Relaxed structures from a DFT study of SiH2 adsorbed on Ir(211)

They can include metastable forms and reference structures, such as a clean host or a free molecule. Learned potentials proposed many of the starting structures, and made any amorphous part.

A slab (H2Ir72Si), relaxed in rev-vdW-DF2 with the first 36 atoms held:
75
Lattice="10.5678 0 0 -2.1136 10.3543 0 0 0 25" pbc="T T F"
Ir 9.511 0.863 6
Ir 7.397 2.589 6
Ir 5.284 4.314 6
Ir 3.17 6.04 6
Ir 1.057 7.766 6
Ir -1.057 9.492 6
Ir 3.523 0 6.788
Ir 1.409 1.726 6.788
Ir -0.705 3.451 6.788
Ir 7.75 5.177 6.788
Ir 5.636 6.903 6.788
Ir 3.523 8.629 6.788
Ir 5.988 0.863 7.575
Ir 3.875 2.589 7.575
Ir 1.761 4.314 7.575
Ir -0.352 6.04 7.575
Ir 8.102 7.766 7.575
Ir 5.988 9.492 7.575
Ir 0 0 8.363
Ir 8.454 1.726 8.363
Ir 6.341 3.451 8.363
Ir 4.227 5.177 8.363
Ir 2.114 6.903 8.363
Ir 0 8.629 8.363
Ir 2.466 0.863 9.151
Ir 0.352 2.589 9.151
Ir 8.806 4.314 9.151
Ir 6.693 6.04 9.151
Ir 4.579 7.766 9.151
Ir 2.466 9.492 9.151
Ir 7.045 0 9.938
Ir 4.932 1.726 9.938
Ir 2.818 3.451 9.938
Ir 0.705 5.177 9.938
Ir -1.409 6.903 9.938
Ir 7.045 8.629 9.938
Ir 9.495 0.844 10.718
Ir 7.382 2.569 10.722
Ir 5.269 4.295 10.718
Ir 3.159 6.02 10.715
Ir 1.042 7.747 10.721
Ir -1.074 9.476 10.715
Ir 1.387 1.703 11.455
Ir 9.844 3.425 11.458
Ir 7.728 5.153 11.458
Ir 5.618 6.877 11.455
Ir 3.502 8.599 11.459
Ir 1.385 10.328 11.459
Ir 5.993 0.868 12.257
Ir 3.878 2.594 12.258
Ir 1.77 4.325 12.254
Ir -0.344 6.05 12.257
Ir 8.111 7.776 12.254
Ir 5.993 9.496 12.258
Ir 8.456 1.725 13.148
Ir 6.34 3.453 13.148
Ir 4.224 5.174 13.144
Ir 2.118 6.901 13.135
Ir -0.003 8.632 13.135
Ir 8.452 10.35 13.144
Ir 2.452 0.854 13.778
Ir 0.341 2.563 13.781
Ir 8.795 4.301 13.774
Ir 6.67 6.024 13.781
Ir 4.573 7.751 13.778
Ir 2.456 9.48 13.776
Ir 4.87 1.652 14.502
Ir 2.761 3.379 14.501
Ir 0.647 5.109 14.53
Ir 9.104 6.833 14.53
Ir 6.986 8.557 14.501
Ir 4.872 10.279 14.502
Si 0.261 6.791 16.182
H 1.202 7.943 16.354
H -0.138 6.302 17.544

A slab (H2Ir72Si), relaxed in rev-vdW-DF2 with the first 36 atoms held:
75
Lattice="10.5678 0 0 -2.1136 10.3543 0 0 0 25" pbc="T T F"
Ir 9.511 0.863 6
Ir 7.397 2.589 6
Ir 5.284 4.314 6
Ir 3.17 6.04 6
Ir 1.057 7.766 6
Ir -1.057 9.492 6
Ir 3.523 0 6.788
Ir 1.409 1.726 6.788
Ir -0.705 3.451 6.788
Ir 7.75 5.177 6.788
Ir 5.636 6.903 6.788
Ir 3.523 8.629 6.788
Ir 5.988 0.863 7.575
Ir 3.875 2.589 7.575
Ir 1.761 4.314 7.575
Ir -0.352 6.04 7.575
Ir 8.102 7.766 7.575
Ir 5.988 9.492 7.575
Ir 0 0 8.363
Ir 8.454 1.726 8.363
Ir 6.341 3.451 8.363
Ir 4.227 5.177 8.363
Ir 2.114 6.903 8.363
Ir 0 8.629 8.363
Ir 2.466 0.863 9.151
Ir 0.352 2.589 9.151
Ir 8.806 4.314 9.151
Ir 6.693 6.04 9.151
Ir 4.579 7.766 9.151
Ir 2.466 9.492 9.151
Ir 7.045 0 9.938
Ir 4.932 1.726 9.938
Ir 2.818 3.451 9.938
Ir 0.705 5.177 9.938
Ir -1.409 6.903 9.938
Ir 7.045 8.629 9.938
Ir 9.495 0.843 10.722
Ir 7.382 2.569 10.718
Ir 5.272 4.295 10.715
Ir 3.155 6.021 10.721
Ir 1.04 7.75 10.715
Ir -1.073 9.473 10.718
Ir 1.39 1.699 11.458
Ir 9.841 3.427 11.458
Ir 7.731 5.151 11.455
Ir 5.615 6.874 11.459
Ir 3.498 8.602 11.459
Ir 1.387 10.331 11.455
Ir 5.992 0.868 12.258
Ir 3.883 2.599 12.254
Ir 1.769 4.324 12.256
Ir -0.344 6.05 12.254
Ir 8.107 7.77 12.258
Ir 5.992 9.496 12.257
Ir 0.001 -0.001 13.148
Ir 8.453 1.726 13.148
Ir 6.337 3.448 13.144
Ir 4.231 5.175 13.135
Ir 2.11 6.906 13.136
Ir -0.003 8.624 13.144
Ir 2.454 0.837 13.781
Ir 0.341 2.575 13.774
Ir 8.783 4.298 13.781
Ir 6.687 6.024 13.779
Ir 4.569 7.753 13.777
Ir 2.452 9.482 13.778
Ir 4.874 1.653 14.501
Ir 2.761 3.384 14.53
Ir 0.65 5.107 14.53
Ir 9.099 6.832 14.501
Ir 6.985 8.553 14.502
Ir 4.869 10.281 14.502
Si 2.374 5.064 16.183
H 3.316 6.215 16.35
H 1.98 4.582 17.548

A slab (H2Ir72Si), relaxed in rev-vdW-DF2 with the first 36 atoms held:
75
Lattice="10.5678 0 0 -2.1136 10.3543 0 0 0 25" pbc="T T F"
Ir 9.511 0.863 6
Ir 7.397 2.589 6
Ir 5.284 4.314 6
Ir 3.17 6.04 6
Ir 1.057 7.766 6
Ir -1.057 9.492 6
Ir 3.523 0 6.788
Ir 1.409 1.726 6.788
Ir -0.705 3.451 6.788
Ir 7.75 5.177 6.788
Ir 5.636 6.903 6.788
Ir 3.523 8.629 6.788
Ir 5.988 0.863 7.575
Ir 3.875 2.589 7.575
Ir 1.761 4.314 7.575
Ir -0.352 6.04 7.575
Ir 8.102 7.766 7.575
Ir 5.988 9.492 7.575
Ir 0 0 8.363
Ir 8.454 1.726 8.363
Ir 6.341 3.451 8.363
Ir 4.227 5.177 8.363
Ir 2.114 6.903 8.363
Ir 0 8.629 8.363
Ir 2.466 0.863 9.151
Ir 0.352 2.589 9.151
Ir 8.806 4.314 9.151
Ir 6.693 6.04 9.151
Ir 4.579 7.766 9.151
Ir 2.466 9.492 9.151
Ir 7.045 0 9.938
Ir 4.932 1.726 9.938
Ir 2.818 3.451 9.938
Ir 0.705 5.177 9.938
Ir -1.409 6.903 9.938
Ir 7.045 8.629 9.938
Ir 9.496 0.845 10.719
Ir 7.38 2.568 10.717
Ir 5.28 4.305 10.708
Ir 3.161 6.018 10.704
Ir 1.04 7.751 10.721
Ir -1.075 9.482 10.705
Ir 1.394 1.699 11.466
Ir 9.844 3.421 11.466
Ir 7.728 5.149 11.462
Ir 5.619 6.878 11.452
Ir 3.491 8.598 11.468
Ir 1.376 10.327 11.479
Ir 3.875 2.594 12.247
Ir -0.357 6.036 12.245
Ir 5.984 0.866 12.254
Ir 1.765 4.322 12.254
Ir 8.112 7.768 12.256
Ir 5.995 9.493 12.252
Ir 8.455 1.726 13.146
Ir 6.329 3.449 13.148
Ir 4.221 5.166 13.141
Ir 8.443 10.345 13.121
Ir 2.157 6.905 13.177
Ir -0.006 8.653 13.157
Ir 0.331 2.557 13.777
Ir 8.791 4.296 13.786
Ir 6.655 6.013 13.777
Ir 4.6 7.756 13.783
Ir 2.489 9.512 13.808
Ir 2.449 0.875 13.87
Ir 4.902 1.682 14.505
Ir 2.756 3.416 14.502
Ir 0.644 5.089 14.516
Ir 9.077 6.825 14.515
Ir 6.993 8.553 14.501
Ir 4.903 10.289 14.502
Si 0.786 7.44 15.128
H 2.119 0.519 15.396
H 1.245 8.034 16.422
